Relaxed surfaces of ZrTa2Al2C2 (R-3m)

Miller indices refer to the conventional cell with roughly a = 3.1 Å, c = 35.4 Å. A slab's termination, or an adsorbate's site, needn't be the most stable one. Unless it was free, the lattice is the bulk crystal's, which may come from another functional.

A (0001) slab (2 Al, 2 C, 2 Ta and 1 Zr atoms), relaxed in RPBE:
7
Lattice="3.1781 0 0 -1.5891 2.7523 0 0 0 24.802" pbc="T T F"
Al 0 0 7.544
Ta 0 1.835 9.748
C 1.589 0.917 10.941
Zr 0 0 12.401
C 0 1.835 13.861
Ta 1.589 0.917 15.054
Al 0 0 17.258

A (0001) slab with CO added as an adsorbate (8 Al, 9 C, 1 O, 8 Ta and 4 Zr atoms), relaxed in RPBE with the first 16 atoms held:
30
Lattice="6.3562 0 0 -3.1781 5.5046 0 0 0 24.802" pbc="T T F"
Al 0 0 6.294
Al 3.178 0 6.294
Al -1.589 2.752 6.294
Al 1.589 2.752 6.294
Ta 0 1.835 8.498
Ta 3.178 1.835 8.498
Ta -1.589 4.587 8.498
Ta 1.589 4.587 8.498
C 1.589 0.917 9.691
C 4.767 0.917 9.691
C 0 3.67 9.691
C 3.178 3.67 9.691
Zr 0 0 11.151
Zr 3.178 0 11.151
Zr -1.589 2.752 11.151
Zr 1.589 2.752 11.151
C 0.001 1.834 12.593
C 3.176 1.836 12.605
C -1.592 4.588 12.606
C 1.592 4.585 12.587
Ta 1.582 0.922 13.801
Ta 4.774 0.909 13.794
Ta 0.011 3.668 13.794
Ta 3.178 3.67 13.812
Al -1.493 2.696 15.946
Al 0.018 5.495 15.854
Al 6.299 0.062 15.996
Al 1.506 2.771 15.995
C 3.032 3.754 16.804
O 4.073 3.151 17.495
